Relaxed crystal structures

Zr2I3Cl3 (Amm2), relaxed in r2SCAN+rVV10:
{"group": "Amm2", "cell": {"a": 6.268, "b": 12.131, "c": 7.136}, "sites": [["Zr", "4c", 0.2584, 0, 0], ["I", "2a", 0, 0, 0.3402], ["I", "4e", 0.5, 0.1813, 0.1474], ["Cl", "2b", 0.5, 0, 0.7108], ["Cl", "4d", 0, 0.1386, 0.8457]]}

CoZr6Cl15 (Im-3m), relaxed in r2SCAN+rVV10:
{"group": "Im-3m", "cell": {"a": 10.186}, "sites": [["Co", "2a", 0, 0, 0], ["Zr", "12e", 0.2402, 0, 0], ["Cl", "6b", 0, 0.5, 0.5], ["Cl", "24h", 0, 0.2494, 0.2494]]}

ZrI4 (P2/c), relaxed in r2SCAN+rVV10:
{"group": "P2/c", "cell": {"a": 8.402, "b": 8.38, "c": 17.966, "beta": 103.25}, "sites": [["Zr", "2e", 0, 0.1, 0.25], ["Zr", "4g", 0.1978, 0.3773, 0.0832], ["I", "4g", 0.0718, 0.3777, 0.9198], ["I", "4g", 0.0789, 0.1449, 0.4135], ["I", "4g", 0.2351, 0.3752, 0.2468], ["I", "4g", 0.249, 0.1097, 0.7563], ["I", "4g", 0.402, 0.1293, 0.0767], ["I", "4g", 0.4137, 0.379, 0.59]]}

Cs3Zr2I9 (P63/mmc), relaxed in r2SCAN+rVV10:
{"group": "P6_3/mmc", "cell": {"a": 8.307, "c": 19.923}, "sites": [["Cs", "2b", 0, 0, 0.25], ["Cs", "4f", "1/3", "2/3", 0.0703], ["Zr", "4f", "1/3", "2/3", 0.6706], ["I", "6h", 0.4939, 0.9878, 0.25], ["I", "12k", 0.1679, 0.3358, 0.5885]]}

SbI3Cl8 (P-1), relaxed in r2SCAN+rVV10:
{"group": "P-1", "cell": {"a": 7.025, "b": 7.026, "c": 7.694, "alpha": 88.47, "beta": 82.92, "gamma": 82.09}, "sites": [["Sb", "1a", 0, 0, 0], ["I", "1g", 0, 0.5, 0.5], ["I", "2i", 0.3428, 0.2669, 0.3264], ["Cl", "2i", 0.1147, 0.9658, 0.7], ["Cl", "2i", 0.171, 0.2819, 0.01], ["Cl", "2i", 0.2787, 0.7929, 0.0705], ["Cl", "2i", 0.5007, 0.2548, 0.5809]]}

ICl (P21/c), relaxed in r2SCAN+rVV10:
{"group": "P2_1/c", "cell": {"a": 11.914, "b": 4.288, "c": 11.719, "beta": 116.29}, "sites": [["I", "4e", 0.1856, 0.1268, 0.1098], ["I", "4e", 0.2929, 0.6234, 0.8662], ["Cl", "4e", 0.0909, 0.1457, 0.3832], ["Cl", "4e", 0.4669, 0.6507, 0.3452]]}
